Relaxed surfaces of ZnNi3N (Pm-3m)

Miller indices refer to the conventional cell with roughly a = 3.7 Å. A slab's termination, or an adsorbate's site, needn't be the most stable one. Unless it was free, the lattice is the bulk crystal's, which may come from another functional.

A (100) slab (4 N, 12 Ni and 4 Zn atoms), relaxed in r2SCAN with the first 10 atoms held:
20
Lattice="3.7247 0 0 0 3.7247 0 0 0 27.0165" pbc="T T F"
Zn 0 0 10.715
Ni 1.862 1.862 10.715
Ni 1.862 0 12.577
Ni 0 1.862 12.577
N 1.862 1.862 12.577
Zn 0 0 14.439
Ni 1.862 1.862 14.439
Ni 1.862 0 16.302
Ni 0 1.862 16.302
N 1.862 1.862 16.302
Zn 0 0 7.004
Ni 1.862 1.862 7.041
N 1.862 1.862 8.838
Ni 1.862 0 8.866
Ni 0 1.862 8.866
Zn 0 0 18.16
Ni 1.862 1.862 18.17
Ni 1.862 0 19.915
Ni 0 1.862 19.915
N 1.862 1.862 20.068

A (111) slab (12 N, 36 Ni and 12 Zn atoms), relaxed in r2SCAN:
60
Lattice="5.2676 0 0 0 9.1237 0 0 0 26.8828" pbc="T T F"
N 0 9.069 7.29
Ni 1.216 0.946 8.027
Ni 4.051 0.946 8.027
Zn 0 3.187 8.003
Ni 0 7.51 8.004
Zn 2.634 7.439 8.11
Ni 2.634 3.185 8.197
Ni 1.413 5.249 8.242
Ni 3.854 5.249 8.242
N 2.634 1.564 9.047
N 0 6.034 9.103
Ni 2.634 0.008 10.146
Zn 0 9.121 10.192
Ni 1.323 2.21 10.265
Ni 3.945 2.21 10.265
Zn 2.634 4.547 10.275
Ni 0 4.608 10.327
Ni 1.262 6.877 10.262
Ni 4.006 6.877 10.262
N 0 3.03 11.289
N 2.634 7.621 11.261
Ni 2.634 6.082 12.348
Ni 1.303 8.36 12.335
Ni 3.964 8.36 12.335
Ni 0 1.509 12.359
Zn 2.634 1.514 12.366
Ni 1.312 3.813 12.378
Ni 3.955 3.813 12.378
Zn 0 6.088 12.41
N 2.634 4.573 13.448
N 0 9.112 13.435
Ni 1.322 0.749 14.505
Ni 3.946 0.749 14.505
Zn 0 3.048 14.517
Ni 2.634 3.053 14.524
Ni 1.331 5.326 14.548
Ni 3.937 5.326 14.548
Ni 0 7.603 14.535
Zn 2.634 7.598 14.473
N 2.634 1.532 15.594
N 0 6.064 15.621
Zn 0 0.015 16.608
Ni 1.311 2.352 16.618
Ni 3.956 2.352 16.618
Ni 1.372 6.809 16.621
Ni 3.896 6.809 16.621
Ni 2.634 9.078 16.556
Ni 0 4.554 16.737
Zn 2.634 4.564 16.691
N 0 2.998 17.836
N 2.634 7.651 17.78
Ni 1.221 8.436 18.64
Ni 4.047 8.436 18.64
Ni 0 1.377 18.686
Zn 0 6.247 18.773
Zn 2.634 1.375 18.88
Ni 1.417 3.616 18.856
Ni 3.85 3.616 18.856
Ni 2.634 6.176 18.879
N 2.634 4.617 19.593

A (211) slab (7 N, 21 Ni and 7 Zn atoms), relaxed in r2SCAN with the first 12 atoms held:
35
Lattice="5.2676 0 0 0 6.4514 0 0 0 24.6243" pbc="T T F"
Ni 1.317 2.15 10.792
Ni 3.951 2.15 10.792
N 0 1.075 11.552
Zn 0 4.301 11.552
Ni 2.634 4.301 11.552
Ni 1.317 0 12.312
Ni 3.951 0 12.312
Ni 0 2.15 13.072
Zn 2.634 2.15 13.072
N 2.634 5.376 13.072
Ni 1.317 4.301 13.833
Ni 3.951 4.301 13.833
Ni 0 4.285 7.146
Zn 2.634 4.434 7.171
Ni 1.404 0.069 7.948
Ni 3.863 0.069 7.948
Zn 0 2.127 8.323
Ni 2.634 2.151 8.454
N 0 5.458 8.457
Ni 1.274 4.261 9.317
Ni 3.994 4.261 9.317
N 2.634 3.195 9.998
Zn 2.634 0.009 10.067
Ni 0 6.352 10.117
Zn 0 0.045 14.534
Ni 2.634 0.107 14.53
N 0 3.183 14.644
Ni 1.386 2.242 15.423
Ni 3.882 2.242 15.423
Zn 2.634 4.303 16.054
Ni 0 4.383 16.119
N 2.634 1.117 16.166
Ni 1.371 6.325 16.661
Ni 3.896 6.325 16.661
N 0 5.593 17.412

A (310) slab (18 N, 54 Ni and 18 Zn atoms), relaxed in r2SCAN:
90
Lattice="7.4494 0 0 0 11.7786 0 0 0 24.5807" pbc="T T F"
Ni 1.862 0.545 7.409
Ni 5.587 5.637 7.373
Zn 0.164 4.363 7.502
Zn 3.561 4.363 7.502
N 1.862 10.537 7.54
N 5.587 10.451 7.585
Ni 3.763 10.541 7.733
Ni 7.411 10.541 7.733
Ni 5.587 3.258 8.226
Ni 1.862 8.816 8.226
Ni 1.862 2.844 8.272
Ni 5.587 8.822 8.343
Zn 3.834 1.306 8.538
Zn 7.34 1.306 8.538
N 5.587 6.961 8.626
N 1.862 7.045 8.681
Ni 0.005 7.025 8.753
Ni 3.719 7.025 8.753
Ni 1.862 5.271 9.146
Ni 5.587 11.282 9.213
Ni 1.862 10.955 9.403
Ni 5.587 5.382 9.706
N 1.862 3.575 9.965
N 5.587 3.562 10.006
Zn 3.73 9.354 9.959
Zn 7.444 9.354 9.959
Ni 0.012 3.555 10.062
Ni 3.713 3.555 10.062
Ni 5.587 1.748 10.321
Ni 1.862 7.606 10.483
Ni 5.587 7.653 10.538
Ni 1.862 1.811 10.606
N 1.862 0.01 11.032
N 5.587 0.009 11.031
Ni 3.733 11.762 11.03
Ni 7.441 11.762 11.03
Zn 0.056 5.901 11.175
Zn 3.669 5.901 11.175
Ni 1.862 10.017 11.724
Ni 5.587 10.011 11.662
Ni 1.862 4.111 11.783
Ni 5.587 4.078 11.795
Zn 0 2.356 12.29
Zn 3.725 2.356 12.29
Ni 0 8.245 12.29
N 1.862 8.236 12.286
Ni 3.725 8.245 12.29
N 5.587 8.254 12.295
Ni 1.862 0.634 12.785
Ni 5.587 0.601 12.798
Ni 1.862 6.479 12.918
Ni 5.587 6.473 12.857
Zn 3.78 10.589 13.406
Zn 7.394 10.589 13.406
N 1.862 4.702 13.55
N 5.587 4.701 13.549
Ni 0.008 4.728 13.55
Ni 3.717 4.728 13.55
Ni 5.587 2.9 13.975
Ni 1.862 8.837 14.042
Ni 5.587 8.884 14.098
Ni 1.862 2.963 14.26
Ni 3.737 1.156 14.519
Ni 7.437 1.156 14.519
N 1.862 1.149 14.575
N 5.587 1.137 14.616
Zn 0.005 7.136 14.621
Zn 3.72 7.136 14.621
Ni 1.862 11.108 14.874
Ni 5.587 5.535 15.178
Ni 1.862 5.208 15.368
Ni 5.587 11.219 15.435
Ni 3.73 9.465 15.828
Ni 7.444 9.465 15.828
N 5.587 9.445 15.9
Zn 0.109 3.405 16.043
Zn 3.616 3.405 16.043
N 1.862 9.529 15.955
Ni 1.862 7.669 16.237
Ni 5.587 1.868 16.309
Ni 1.862 1.454 16.355
Ni 5.587 7.674 16.355
Ni 0.039 5.95 16.848
Ni 3.686 5.95 16.848
N 1.862 6.039 16.996
N 5.587 5.954 17.041
Zn 3.889 0.348 17.078
Zn 7.286 0.348 17.078
Ni 5.587 4.166 17.172
Ni 1.862 10.853 17.208
